Relaxed surfaces of S5Al2Ga2Se (P2/m)

Miller indices refer to the conventional cell with roughly a = 6.3 Å, b = 3.6 Å, c = 18.3 Å, beta = 90.0°. A slab's termination, or an adsorbate's site, needn't be the most stable one. Unless it was free, the lattice is the bulk crystal's, which may come from another functional.

A (001) slab (4 Al, 4 Ga, 10 S and 2 Se atoms), relaxed in r2SCAN+rVV10:
20
Lattice="3.618 0 0 0 6.2605 0 0 0 29.0828" pbc="T T F"
S 0 1.981 7.013
S 1.809 5.109 7.01
Al 1.809 3.024 8.096
Al 0 6.153 8.091
S 1.809 0.938 9.581
S 0 4.067 9.584
Ga 1.809 0.917 11.772
Ga 0 4.086 11.777
S 1.809 5.113 12.801
Se 0 1.977 12.97
Se 0 4.175 16.113
S 1.809 1.039 16.282
Ga 0 2.066 17.306
Ga 1.809 5.235 17.311
S 0 2.085 19.499
S 1.809 5.214 19.502
Al 0 0 20.992
Al 1.809 3.128 20.987
S 1.809 1.043 22.073
S 0 4.171 22.07

A (001) slab (8 Al, 8 Ga, 20 S and 4 Se atoms), relaxed in r2SCAN+rVV10 with the first 20 atoms held:
40
Lattice="3.618 0 0 0 6.2605 0 0 0 47.3242" pbc="T T F"
Se 0 4.177 16.073
S 1.809 1.039 16.252
Ga 0 2.068 17.308
Ga 1.809 5.234 17.314
S 0 2.086 19.523
S 1.809 5.215 19.526
Al 0 -0.001 21.012
Al 1.809 3.128 21.006
S 1.809 1.043 22.113
S 0 4.171 22.11
S 0 2.089 25.214
S 1.809 5.218 25.211
Al 0 0.001 26.313
Al 1.809 3.133 26.318
S 1.809 1.046 27.798
S 0 4.174 27.801
Ga 1.809 1.027 30.01
Ga 0 4.192 30.016
S 1.809 5.221 31.072
Se 0 2.084 31.251
S 0 1.981 7.013
S 1.809 5.109 7.01
Al 1.809 3.024 8.096
Al 0 6.153 8.091
S 1.809 0.938 9.581
S 0 4.067 9.584
Ga 1.809 0.917 11.772
Ga 0 4.086 11.777
S 1.809 5.113 12.801
Se 0 1.977 12.97
Se 0 4.283 34.354
S 1.809 1.147 34.523
Ga 0 2.175 35.547
Ga 1.809 5.343 35.553
S 0 2.194 37.74
S 1.809 5.322 37.743
Al 0 0.108 39.234
Al 1.809 3.236 39.228
S 1.809 1.151 40.314
S 0 4.28 40.311
